Relaxed surfaces of Cr2WO6 (P42/mnm)

Miller indices refer to the conventional cell with roughly a = 4.6 Å, c = 8.9 Å. A slab's termination, or an adsorbate's site, needn't be the most stable one. Unless it was free, the lattice is the bulk crystal's, which may come from another functional.

A (001) slab with NH3 added as an adsorbate (Cr8H3NO24W4), relaxed in r2SCAN+U with the first 12 atoms held:
40
Lattice="4.5872 4.5872 0 -4.5872 4.5872 0 0 0 22.119" pbc="T T F"
O 0.949 3.639 6.189
O -0.957 5.539 6.192
O 3.63 5.537 6.19
O 0.948 8.225 6.191
Cr 2.291 2.295 6.329
Cr 2.289 6.881 6.329
W -0.004 4.587 7.463
W 4.583 4.589 7.463
O 1.364 1.374 7.613
O -1.373 3.215 7.613
O 3.214 3.216 7.615
O 1.365 5.96 7.614
O -3.706 3.707 8.981
O 0.875 3.715 8.993
O -0.892 5.47 8.986
O 3.7 5.464 8.986
Cr 2.29 2.295 9.13
Cr 2.288 6.883 9.136
Cr -0.013 4.602 10.504
Cr -0.006 9.166 10.475
O 1.406 1.405 10.631
O -1.42 3.185 10.63
O 1.399 6.009 10.629
O -1.411 7.756 10.634
O 0.915 3.667 12.007
O -0.935 5.528 12.039
O 3.659 5.51 11.97
O 0.91 8.249 12.01
W 2.251 2.311 12.131
W -2.298 2.299 12.152
Cr 4.558 4.6 13.268
O 1.319 1.358 13.441
O -1.336 3.217 13.428
Cr -0.022 4.611 13.366
O 1.378 5.919 13.428
O 3.22 3.249 13.464
H -1.092 6.485 14.707
N -0.849 5.55 15.071
H -1.703 5.105 15.387
H -0.205 5.658 15.846

A (001) slab with NH3 added as an adsorbate (Cr8H3NO24W4), relaxed in r2SCAN+U with the first 12 atoms held:
40
Lattice="4.5872 4.5872 0 -4.5872 4.5872 0 0 0 22.119" pbc="T T F"
O 0.949 3.639 6.189
O -0.957 5.539 6.192
O 3.63 5.537 6.19
O 0.948 8.225 6.191
Cr 2.291 2.295 6.329
Cr 2.289 6.881 6.329
W -0.004 4.587 7.463
W 4.583 4.589 7.463
O 1.364 1.374 7.613
O -1.373 3.215 7.613
O 3.214 3.216 7.615
O 1.365 5.96 7.614
O 0.872 3.713 8.993
O -0.89 5.473 8.986
O 3.702 5.467 8.986
O 0.88 8.292 8.981
Cr 2.29 2.296 9.129
Cr 2.289 6.882 9.136
Cr -0.014 4.602 10.503
Cr -0.005 9.165 10.474
O -1.421 3.185 10.628
O -3.179 5.991 10.631
O 1.4 6.008 10.627
O -1.413 7.759 10.632
O 0.916 3.669 12.006
O -0.937 5.526 12.039
O 3.657 5.508 11.968
O 0.911 8.251 12.01
W 2.25 2.311 12.13
W -2.299 2.299 12.151
Cr 4.555 4.601 13.265
O 1.32 1.355 13.437
O -1.335 3.215 13.423
Cr -0.022 4.611 13.367
O 1.379 5.917 13.425
O 3.218 3.253 13.463
H -1.057 6.495 14.715
N -0.868 5.543 15.059
H -1.758 5.125 15.297
H -0.277 5.597 15.879
